Relaxed structures from a DFT study of HfI4 adsorbed on hydroxylated α-Al2O3(0001), with 15.3 bridging OH per nm²

They can include metastable forms and reference structures, such as a clean host or a free molecule. Learned potentials proposed many of the starting structures, and made any amorphous part.

The free adsorbate (HfI4), relaxed in r2SCAN+rVV10:
5
HfI4
Hf 0 0 0
I -1.788 -1.307 -1.475
I 2.335 0.049 -1.275
I -0.84 2.492 0.41
I 0.293 -1.234 2.339
